Relaxed structures: P6/mmm SrPd5(0001) on F-43m AlP(110)

4 cells of SrPd5(0001) on 5 of AlP(110), with [11-20] along [001]; the film is strained by +3.5% and +1.4% in the plane and −1.8% along its normal. The learned potential PET-MAD placed the film on the substrate, for up to three pairs of terminations. DFT then relaxed up to 6 Å on each side of the interface, with the rest of the substrate held and the rest of the film rigid, and the same atoms of each slab alone.

The interface (50 Al, 50 P, 60 Pd and 12 Sr atoms), relaxed in r2SCAN+rVV10:
172
Lattice="0 5.4636 0 -19.3167 0 0 0 0 43.2" pbc="T T F"
P -15.458 1.223 6.569
P -11.595 1.223 6.569
P -7.732 1.223 6.569
P -3.868 1.223 6.569
P -0.005 1.223 6.569
Al -17.389 2.326 7.177
Al -13.526 2.326 7.177
Al -9.663 2.326 7.177
Al -5.799 2.326 7.177
Al -1.936 2.326 7.177
Al -15.454 0.003 8.591
Al -11.591 0.003 8.591
Al -7.728 0.003 8.591
Al -3.864 0.003 8.591
Al -0.001 0.003 8.591
P -17.387 4.099 8.686
P -13.524 4.099 8.686
P -9.66 4.099 8.686
P -5.797 4.099 8.686
P -1.934 4.099 8.686
P -15.453 1.342 10.584
P -11.59 1.342 10.584
P -7.727 1.342 10.584
P -3.863 1.342 10.584
P 0 1.342 10.584
Al -17.384 2.717 10.623
Al -13.52 2.717 10.623
Al -9.657 2.717 10.623
Al -5.794 2.717 10.623
Al -1.93 2.717 10.623
Al -15.453 0 12.531
Al -11.59 0 12.531
Al -7.727 0 12.531
Al -3.863 0 12.531
Al 0 0 12.531
P -17.385 4.098 12.531
P -13.522 4.098 12.531
P -9.658 4.098 12.531
P -5.795 4.098 12.531
P -1.932 4.098 12.531
P -15.453 1.366 14.463
P -11.59 1.366 14.463
P -7.727 1.366 14.463
P -3.863 1.366 14.463
P 0 1.366 14.463
Al -17.385 2.732 14.463
Al -13.522 2.732 14.463
Al -9.658 2.732 14.463
Al -5.795 2.732 14.463
Al -1.932 2.732 14.463
Al -15.453 0 16.394
Al -11.59 0 16.394
Al -7.727 0 16.394
Al -3.863 0 16.394
Al 0 0 16.394
P -17.385 4.098 16.394
P -13.522 4.098 16.394
P -9.658 4.098 16.394
P -5.795 4.098 16.394
P -1.932 4.098 16.394
P -15.453 1.366 18.326
P -11.59 1.366 18.326
P -7.727 1.366 18.326
P -3.863 1.366 18.326
P 0 1.366 18.326
Al -17.385 2.732 18.326
Al -13.522 2.732 18.326
Al -9.658 2.732 18.326
Al -5.795 2.732 18.326
Al -1.932 2.732 18.326
P -17.385 4.111 20.239
Al -15.441 5.435 20.22
Al -0.014 5.435 20.22
P -13.532 4.058 20.292
P -9.672 4.107 20.257
P -5.782 4.106 20.257
P -1.922 4.058 20.292
Al -11.623 5.463 20.272
Al -7.727 5.455 20.259
Al -3.831 5.463 20.272
P -19.265 1.313 22.135
P -15.507 1.312 22.136
Al -17.386 2.694 22.113
P -7.728 1.329 22.203
P -11.64 1.415 22.197
P -3.816 1.415 22.196
Al -9.657 2.697 22.154
Al -5.798 2.697 22.154
Al -13.61 2.732 22.284
Al -1.846 2.731 22.282
Al -11.631 5.413 24.014
Al -3.824 5.412 24.012
Al -18.873 0.067 24.117
Al -15.903 0.066 24.118
P -9.63 4.042 24.086
P -5.826 4.041 24.087
P -13.763 4.274 24.105
P -1.692 4.272 24.102
Al -7.728 0.055 24.23
P -17.388 3.48 24.383
Pd -15.297 3.256 25.613
Pd -0.161 3.252 25.615
Pd -17.386 1.458 25.681
Pd -9.977 0.154 25.825
Pd -5.478 0.156 25.824
Pd -10.147 2.814 25.907
Pd -5.309 2.816 25.91
Pd -7.728 1.708 25.981
Pd -12.473 4.222 26.026
Pd -2.981 4.225 26.024
Pd -14.679 0.502 26.066
Pd -0.77 0.497 26.072
Pd -18.897 1.782 28.016
Pd -15.872 1.779 28.015
Pd -14.251 4.127 28.034
Pd -1.208 4.123 28.036
Sr -17.386 4.477 28.022
Pd -9.396 1.466 28.088
Pd -6.06 1.465 28.088
Sr -7.727 4.244 28.138
Pd -10.802 4.252 28.08
Pd -4.65 4.254 28.08
Sr -12.549 1.502 28.178
Sr -2.906 1.501 28.176
Pd -14.973 0.196 30.148
Pd -0.482 0.196 30.148
Pd -7.728 1.549 30.221
Pd -17.385 1.553 30.22
Pd -14.986 2.921 30.247
Pd -10.174 2.869 30.238
Pd -5.282 2.869 30.238
Pd -0.468 2.921 30.247
Pd -12.563 4.267 30.178
Pd -2.891 4.266 30.179
Pd -10.153 0.156 30.254
Pd -5.302 0.156 30.254
Sr -12.557 1.535 32.257
Sr -2.899 1.535 32.257
Sr -17.386 4.267 32.257
Sr -7.728 4.267 32.257
Pd -18.99 1.537 32.352
Pd -15.782 1.536 32.352
Pd -9.331 1.537 32.352
Pd -6.123 1.536 32.352
Pd -14.161 4.269 32.352
Pd -10.953 4.267 32.352
Pd -4.502 4.269 32.352
Pd -1.294 4.267 32.352
Pd -14.969 0.171 34.48
Pd -10.138 0.169 34.478
Pd -5.311 0.171 34.48
Pd -0.48 0.169 34.478
Pd -17.385 1.535 34.49
Pd -7.727 1.535 34.49
Pd -14.968 2.901 34.478
Pd -10.14 2.903 34.48
Pd -5.309 2.901 34.478
Pd -0.482 2.903 34.48
Pd -12.556 4.267 34.49
Pd -2.898 4.267 34.49
Sr -12.558 1.538 36.306
Sr -2.9 1.538 36.306
Sr -17.387 4.27 36.306
Sr -7.729 4.27 36.306
Pd -19.022 1.538 36.65
Pd -15.752 1.541 36.65
Pd -9.364 1.538 36.65
Pd -6.093 1.541 36.65
Pd -14.193 4.269 36.65
Pd -10.923 4.272 36.65
Pd -4.535 4.269 36.65
Pd -1.264 4.272 36.65

The strained slab of P6/mmm SrPd5(0001) alone (60 Pd and 12 Sr atoms), relaxed in r2SCAN+rVV10:
72
Lattice="0 5.4636 0 -19.3167 0 0 0 0 24" pbc="T T F"
Pd -14.97 0.147 6.664
Pd -10.147 0.147 6.664
Pd -5.312 0.147 6.664
Pd -0.489 0.147 6.664
Pd -17.388 1.509 6.685
Pd -7.729 1.509 6.685
Pd -14.976 2.879 6.664
Pd -10.141 2.878 6.664
Pd -5.318 2.879 6.664
Pd -0.483 2.878 6.664
Pd -12.559 4.24 6.685
Pd -2.9 4.24 6.685
Sr -12.559 1.511 8.611
Sr -2.901 1.511 8.611
Sr -17.388 4.243 8.611
Sr -7.73 4.243 8.611
Pd -19.006 1.51 8.807
Pd -15.769 1.511 8.806
Pd -9.348 1.51 8.807
Pd -6.111 1.511 8.806
Pd -14.177 4.242 8.807
Pd -10.94 4.242 8.806
Pd -4.519 4.242 8.807
Pd -1.282 4.242 8.806
Pd -14.974 0.144 10.92
Pd -10.144 0.144 10.921
Pd -5.316 0.144 10.92
Pd -0.486 0.144 10.921
Pd -17.388 1.51 10.912
Pd -7.73 1.51 10.912
Pd -14.973 2.876 10.921
Pd -10.145 2.875 10.92
Pd -5.315 2.876 10.921
Pd -0.486 2.875 10.92
Pd -12.559 4.242 10.912
Pd -2.901 4.242 10.912
Sr -12.559 1.508 12.96
Sr -2.901 1.508 12.96
Sr -17.389 4.24 12.96
Sr -7.73 4.24 12.96
Pd -18.992 1.51 13.056
Pd -15.784 1.509 13.056
Pd -9.334 1.51 13.056
Pd -6.126 1.509 13.056
Pd -14.163 4.242 13.056
Pd -10.955 4.24 13.056
Pd -4.505 4.242 13.056
Pd -1.296 4.24 13.056
Pd -14.972 0.144 15.184
Pd -10.141 0.143 15.182
Pd -5.313 0.144 15.184
Pd -0.482 0.143 15.182
Pd -17.387 1.508 15.194
Pd -7.729 1.508 15.194
Pd -14.97 2.874 15.182
Pd -10.142 2.876 15.184
Pd -5.311 2.874 15.182
Pd -0.484 2.876 15.184
Pd -12.558 4.24 15.194
Pd -2.9 4.24 15.194
Sr -12.56 1.511 17.01
Sr -2.902 1.511 17.01
Sr -17.389 4.243 17.01
Sr -7.731 4.243 17.01
Pd -19.024 1.511 17.353
Pd -15.754 1.514 17.354
Pd -9.366 1.511 17.353
Pd -6.096 1.514 17.354
Pd -14.195 4.242 17.353
Pd -10.925 4.246 17.354
Pd -4.537 4.242 17.353
Pd -1.267 4.246 17.354

The interface (50 Al, 50 P, 60 Pd and 12 Sr atoms), relaxed in r2SCAN+rVV10:
172
Lattice="0 5.4636 0 -19.3167 0 0 0 0 43.2" pbc="T T F"
P -15.458 1.223 6.561
P -11.595 1.223 6.561
P -7.732 1.223 6.561
P -3.868 1.223 6.561
P -0.005 1.223 6.561
Al -17.389 2.326 7.169
Al -13.526 2.326 7.169
Al -9.663 2.326 7.169
Al -5.799 2.326 7.169
Al -1.936 2.326 7.169
Al -15.454 0.003 8.584
Al -11.591 0.003 8.584
Al -7.728 0.003 8.584
Al -3.864 0.003 8.584
Al -0.001 0.003 8.584
P -17.387 4.099 8.678
P -13.524 4.099 8.678
P -9.66 4.099 8.678
P -5.797 4.099 8.678
P -1.934 4.099 8.678
P -15.453 1.342 10.577
P -11.59 1.342 10.577
P -7.727 1.342 10.577
P -3.863 1.342 10.577
P 0 1.342 10.577
Al -17.384 2.717 10.616
Al -13.52 2.717 10.616
Al -9.657 2.717 10.616
Al -5.794 2.717 10.616
Al -1.93 2.717 10.616
Al -15.453 0 12.523
Al -11.59 0 12.523
Al -7.727 0 12.523
Al -3.863 0 12.523
Al 0 0 12.523
P -17.385 4.098 12.523
P -13.522 4.098 12.523
P -9.658 4.098 12.523
P -5.795 4.098 12.523
P -1.932 4.098 12.523
P -15.453 1.366 14.455
P -11.59 1.366 14.455
P -7.727 1.366 14.455
P -3.863 1.366 14.455
P 0 1.366 14.455
Al -17.385 2.732 14.455
Al -13.522 2.732 14.455
Al -9.658 2.732 14.455
Al -5.795 2.732 14.455
Al -1.932 2.732 14.455
Al -15.453 0 16.387
Al -11.59 0 16.387
Al -7.727 0 16.387
Al -3.863 0 16.387
Al 0 0 16.387
P -17.385 4.098 16.387
P -13.522 4.098 16.387
P -9.658 4.098 16.387
P -5.795 4.098 16.387
P -1.932 4.098 16.387
P -15.453 1.366 18.318
P -11.59 1.366 18.318
P -7.727 1.366 18.318
P -3.863 1.366 18.318
P 0 1.366 18.318
Al -17.385 2.732 18.318
Al -13.522 2.732 18.318
Al -9.658 2.732 18.318
Al -5.795 2.732 18.318
Al -1.932 2.732 18.318
P -13.537 4.135 20.226
P -1.918 4.136 20.226
Al -11.587 5.425 20.214
Al -7.727 5.412 20.224
Al -3.867 5.426 20.214
Al -19.304 0.064 20.293
Al -15.467 0.064 20.293
P -17.386 4.144 20.283
P -9.648 4.051 20.256
P -5.806 4.051 20.257
P -11.609 1.321 22.121
P -3.846 1.322 22.121
Al -9.625 2.579 22.113
Al -5.83 2.579 22.113
P -15.453 1.558 22.173
P -0.003 1.559 22.172
Al -13.466 2.828 22.181
Al -1.99 2.829 22.182
P -7.728 1.138 22.267
Al -17.386 2.986 22.365
Al -7.729 4.914 24.035
Al -11.346 0.071 24.101
Al -4.111 0.072 24.102
Al -14.953 0.443 24.162
Al -0.502 0.443 24.158
P -9.852 3.602 24.195
P -5.604 3.603 24.196
P -13.416 4.054 24.2
P -2.04 4.054 24.202
P -17.389 4.576 24.194
Pd -10.931 2.091 25.76
Pd -4.529 2.089 25.761
Pd -14.057 2.224 25.759
Pd -1.403 2.221 25.758
Pd -19.008 4.507 25.907
Pd -15.774 4.508 25.907
Pd -9.442 5.119 25.887
Pd -6.018 5.117 25.887
Sr -17.39 1.873 26.276
Sr -7.73 2.29 26.314
Sr -12.567 4.846 26.918
Sr -2.895 4.843 26.918
Pd -14.991 0.763 27.986
Pd -0.472 0.761 27.987
Pd -12.535 2.1 28.122
Pd -2.927 2.099 28.122
Pd -10.102 3.526 28.1
Pd -5.36 3.525 28.101
Pd -17.39 4.78 28.083
Pd -7.731 4.931 28.085
Pd -10.076 0.849 28.151
Pd -5.386 0.848 28.151
Pd -14.979 3.44 28.187
Pd -0.483 3.438 28.187
Pd -18.991 4.942 30.25
Pd -15.789 4.944 30.249
Pd -14.165 2.057 30.269
Pd -1.298 2.058 30.269
Pd -10.965 2.193 30.282
Pd -4.497 2.191 30.282
Pd -9.35 4.871 30.279
Pd -6.113 4.872 30.279
Sr -7.731 2.146 30.407
Sr -17.389 2.186 30.387
Sr -12.565 4.865 30.589
Sr -2.897 4.865 30.589
Pd -14.971 0.781 32.43
Pd -10.148 0.783 32.428
Pd -5.312 0.781 32.43
Pd -0.49 0.783 32.428
Pd -12.561 2.15 32.434
Pd -2.902 2.15 32.434
Pd -14.978 3.514 32.428
Pd -10.141 3.513 32.43
Pd -5.319 3.514 32.428
Pd -0.483 3.513 32.43
Pd -17.39 4.881 32.434
Pd -7.732 4.881 32.434
Pd -14.173 2.153 34.548
Pd -10.944 2.153 34.548
Pd -4.515 2.153 34.548
Pd -1.285 2.153 34.548
Pd -19.002 4.885 34.548
Pd -15.773 4.885 34.548
Pd -9.344 4.885 34.548
Pd -6.114 4.885 34.548
Sr -17.388 2.153 34.672
Sr -7.729 2.153 34.672
Sr -12.559 4.885 34.672
Sr -2.9 4.885 34.672
Pd -14.972 0.786 36.702
Pd -10.153 0.786 36.701
Pd -5.314 0.786 36.702
Pd -0.495 0.786 36.701
Pd -12.563 2.157 36.682
Pd -2.905 2.157 36.682
Pd -14.983 3.518 36.701
Pd -10.143 3.518 36.702
Pd -5.324 3.518 36.701
Pd -0.485 3.518 36.702
Pd -17.393 4.889 36.682
Pd -7.734 4.889 36.682

The strained slab of P6/mmm SrPd5(0001) alone (60 Pd and 12 Sr atoms), relaxed in r2SCAN+rVV10:
72
Lattice="0 5.4636 0 -19.3167 0 0 0 0 24" pbc="T T F"
Pd -14.216 2.167 6.629
Pd -10.908 2.163 6.629
Pd -4.556 2.164 6.629
Pd -1.249 2.164 6.629
Pd -19.047 4.892 6.629
Pd -15.734 4.89 6.629
Pd -9.387 4.893 6.629
Pd -6.077 4.893 6.629
Sr -17.391 2.16 7.005
Sr -7.732 2.161 7.005
Sr -12.561 4.896 7.003
Sr -2.903 4.895 7.004
Pd -14.975 0.796 8.817
Pd -10.147 0.796 8.819
Pd -5.317 0.796 8.818
Pd -0.488 0.796 8.819
Pd -12.561 2.162 8.798
Pd -2.903 2.162 8.798
Pd -14.976 3.528 8.821
Pd -10.147 3.527 8.819
Pd -5.317 3.527 8.819
Pd -0.488 3.527 8.82
Pd -17.39 4.894 8.796
Pd -7.732 4.893 8.797
Pd -14.162 2.159 10.944
Pd -10.961 2.162 10.944
Pd -4.503 2.16 10.943
Pd -1.303 2.162 10.944
Pd -18.99 4.893 10.943
Pd -15.791 4.895 10.943
Pd -9.332 4.893 10.943
Pd -6.132 4.894 10.943
Sr -12.561 4.892 11.049
Sr -2.903 4.892 11.049
Sr -17.39 2.162 11.052
Sr -7.732 2.161 11.052
Pd -14.972 0.792 13.08
Pd -10.149 0.793 13.079
Pd -5.313 0.792 13.08
Pd -0.491 0.793 13.079
Pd -12.562 2.16 13.085
Pd -2.903 2.16 13.085
Pd -14.979 3.525 13.079
Pd -10.142 3.524 13.08
Pd -5.32 3.525 13.079
Pd -0.484 3.524 13.08
Pd -17.391 4.892 13.085
Pd -7.733 4.892 13.085
Pd -14.174 2.164 15.199
Pd -10.945 2.164 15.199
Pd -4.516 2.164 15.199
Pd -1.286 2.164 15.199
Pd -19.003 4.896 15.199
Pd -15.774 4.896 15.199
Pd -9.345 4.896 15.199
Pd -6.115 4.896 15.199
Sr -17.389 2.164 15.323
Sr -7.73 2.164 15.323
Sr -12.559 4.895 15.323
Sr -2.901 4.895 15.323
Pd -12.565 2.168 17.333
Pd -2.906 2.168 17.333
Pd -17.394 4.9 17.333
Pd -7.735 4.9 17.333
Pd -14.973 0.797 17.353
Pd -10.155 0.797 17.352
Pd -5.315 0.797 17.353
Pd -0.496 0.797 17.352
Pd -14.984 3.528 17.352
Pd -10.144 3.529 17.353
Pd -5.325 3.528 17.352
Pd -0.486 3.529 17.353
